Relaxed structures: P63/mmc MoS2(0001) on P-43m Cu3VS4(110)

10 cells of MoS2(0001) on 2 of Cu3VS4(110), with [1-100] along [001]; the film is strained by −2.9% and −4.8% in the plane and +2.4% along its normal. The learned potential PET-MAD placed the film on the substrate, for up to three pairs of terminations. DFT then relaxed up to 6 Å on each side of the interface, with the rest of the substrate held and the rest of the film rigid, and the same atoms of each slab alone.

The strained slab of P63/mmc MoS2(0001) alone (40 Mo and 80 S atoms), relaxed in r2SCAN+rVV10:
120
Lattice="5.3421 0 0 0 15.1098 0 0 0 35.84" pbc="T T F"
S 0.002 0.372 6.925
S 2.672 1.883 6.925
S 0.001 3.394 6.925
S 2.672 4.905 6.925
S 0.001 6.416 6.925
S 2.672 7.927 6.925
S 0.001 9.438 6.925
S 2.672 10.948 6.925
S 0.001 12.459 6.924
S 2.672 13.97 6.924
Mo 1.776 0.37 8.52
Mo 4.447 1.881 8.52
Mo 1.776 3.392 8.52
Mo 4.447 4.903 8.52
Mo 1.776 6.414 8.521
Mo 4.447 7.925 8.52
Mo 1.776 9.436 8.52
Mo 4.447 10.947 8.52
Mo 1.776 12.458 8.52
Mo 4.447 13.969 8.52
S 0.001 0.373 10.114
S 2.672 1.884 10.114
S 0.001 3.395 10.114
S 2.672 4.905 10.114
S 0.001 6.417 10.114
S 2.672 7.927 10.114
S 0.001 9.439 10.114
S 2.672 10.95 10.114
S 0.001 12.461 10.114
S 2.672 13.972 10.114
S 1.753 0.36 13.151
S 4.423 1.871 13.151
S 1.753 3.382 13.151
S 4.423 4.893 13.151
S 1.753 6.404 13.151
S 4.423 7.915 13.151
S 1.753 9.425 13.151
S 4.423 10.937 13.151
S 1.753 12.447 13.151
S 4.423 13.959 13.151
Mo 5.319 0.359 14.745
Mo 2.648 1.871 14.745
Mo 5.319 3.381 14.745
Mo 2.648 4.892 14.745
Mo 5.319 6.403 14.745
Mo 2.648 7.914 14.745
Mo 5.319 9.425 14.745
Mo 2.648 10.936 14.745
Mo 5.319 12.447 14.745
Mo 2.648 13.958 14.745
S 1.752 0.36 16.338
S 4.423 1.871 16.338
S 1.752 3.382 16.338
S 4.423 4.894 16.338
S 1.752 6.404 16.338
S 4.423 7.915 16.338
S 1.752 9.426 16.338
S 4.423 10.937 16.338
S 1.752 12.448 16.338
S 4.423 13.959 16.338
S 5.314 0.359 19.5
S 2.643 1.871 19.5
S 5.314 3.381 19.5
S 2.643 4.892 19.5
S 5.314 6.403 19.5
S 2.643 7.914 19.5
S 5.314 9.425 19.5
S 2.643 10.936 19.5
S 5.314 12.447 19.5
S 2.643 13.958 19.5
Mo 1.748 0.358 21.093
Mo 4.419 1.869 21.093
Mo 1.748 3.38 21.093
Mo 4.419 4.891 21.093
Mo 1.748 6.402 21.093
Mo 4.419 7.913 21.093
Mo 1.748 9.424 21.093
Mo 4.419 10.935 21.093
Mo 1.748 12.446 21.093
Mo 4.419 13.957 21.093
S 5.316 0.359 22.687
S 2.644 1.87 22.687
S 5.316 3.381 22.687
S 2.644 4.892 22.687
S 5.316 6.403 22.687
S 2.644 7.914 22.687
S 5.316 9.425 22.687
S 2.644 10.936 22.687
S 5.316 12.447 22.687
S 2.644 13.958 22.687
S 1.726 0.353 25.725
S 4.397 1.864 25.725
S 1.726 3.375 25.725
S 4.397 4.886 25.725
S 1.726 6.397 25.725
S 4.397 7.908 25.725
S 1.726 9.419 25.725
S 4.397 10.93 25.725
S 1.726 12.441 25.725
S 4.397 13.952 25.725
Mo 5.293 0.352 27.32
Mo 2.622 1.863 27.32
Mo 5.293 3.374 27.32
Mo 2.622 4.885 27.32
Mo 5.293 6.396 27.32
Mo 2.622 7.907 27.32
Mo 5.293 9.418 27.32
Mo 2.622 10.929 27.32
Mo 5.293 12.44 27.32
Mo 2.622 13.951 27.32
S 1.728 0.354 28.916
S 4.399 1.865 28.916
S 1.728 3.376 28.916
S 4.399 4.887 28.916
S 1.728 6.398 28.916
S 4.399 7.909 28.916
S 1.728 9.42 28.916
S 4.399 10.931 28.916
S 1.728 12.442 28.916
S 4.399 13.953 28.916
